Relaxed structures: P63/mmc Ta3AlC2(0001) on P63/mmc Ru(0001)

3 cells of Ta3AlC2(0001) on 4 of Ru(0001), with [01-10] along [11-20]; the film is strained by +1.1% and +1.1% in the plane and −0.9% along its normal. The learned potential PET-MAD placed the film on the substrate, for up to three pairs of terminations. DFT then relaxed up to 6 Å on each side of the interface, with the rest of the substrate held and the rest of the film rigid, and the same atoms of each slab alone.

The strained slab of P63/mmc Ta3AlC2(0001) alone (6 Al, 12 C and 18 Ta atoms), relaxed in r2SCAN+rVV10:
36
Lattice="5.3983 0 0 -2.6992 4.6751 0 0 0 30.24" pbc="T T F"
Ta 4.938 0.756 6.801
Ta 2.238 2.315 6.801
Ta -0.461 3.873 6.801
C 1.342 0.763 7.962
C 4.041 2.321 7.962
C 1.342 3.879 7.962
Ta 3.142 0.762 9.278
Ta 0.442 2.321 9.278
Ta 3.142 3.879 9.278
C 4.94 0.761 10.602
C 2.241 2.32 10.602
C -0.458 3.878 10.602
Ta 1.344 0.767 11.822
Ta 4.043 2.325 11.822
Ta 1.344 3.883 11.822
Al 3.145 0.764 14.028
Al 0.446 2.323 14.028
Al 3.145 3.881 14.028
Ta 1.346 0.764 16.234
Ta 4.045 2.323 16.234
Ta 1.346 3.881 16.234
C 4.944 0.764 17.477
C 2.245 2.323 17.477
C -0.454 3.881 17.477
Ta 3.144 0.764 18.775
Ta 0.445 2.323 18.775
Ta 3.145 3.881 18.775
C 1.344 0.764 20.076
C 4.043 2.322 20.076
C 1.344 3.881 20.076
Ta 4.941 0.765 21.296
Ta 2.242 2.324 21.296
Ta -0.457 3.882 21.296
Al 3.153 0.762 23.472
Al 0.454 2.32 23.472
Al 3.153 3.878 23.472
